Relaxed point defects in TiNbNiSi2 (Cm)

Each is one defect in a periodic cell, named by the atoms that it adds and removes. Nearby atoms may have rearranged, and its site needn't be the most stable one. Unless it was free, the lattice is the bulk crystal's, which may come from another functional.

One interstitial He atom (HeNb6Ni6Si12Ti6), relaxed in r2SCAN with the lattice free:
31
Lattice="4.7273 -1.8396 0.0275 4.7275 5.5195 0.0328 -0.0774 -3.6706 12.5013" pbc="T T T"
Si 1.064 -0.161 0.542
Si 5.783 1.907 0.586
Ti 3.834 -0.028 1.37
Ti 3.858 3.664 1.421
He 5.589 -0.096 2.221
Si 3.179 -1.845 3.091
Si 3.259 1.808 3.093
Ti 1.179 -0.08 3.176
Ti 5.936 1.899 3.22
Nb 8.743 1.828 4.811
Nb 3.969 -0.019 4.857
Ni 6.677 -0.012 4.996
Ni 1.991 -1.862 5.079
Si 5.72 -1.85 5.797
Si 5.712 1.814 5.812
Si 3.479 1.834 6.747
Si 3.524 -1.869 6.781
Ni 2.513 -0.025 7.473
Ni 7.232 1.827 7.524
Nb 0.489 -1.864 7.765
Nb 5.22 -0.014 7.79
Nb 3.347 -1.861 9.433
Nb 8.072 -0.021 9.444
Si 6.062 -1.868 9.473
Si 6.055 1.827 9.485
Ti 5.247 -3.695 11.143
Ti 5.215 -0.03 11.087
Ni 2.508 -3.707 11.387
Ni 7.226 -1.853 11.419
Si 3.472 -1.857 12.081
Si 8.218 -0.023 12.101
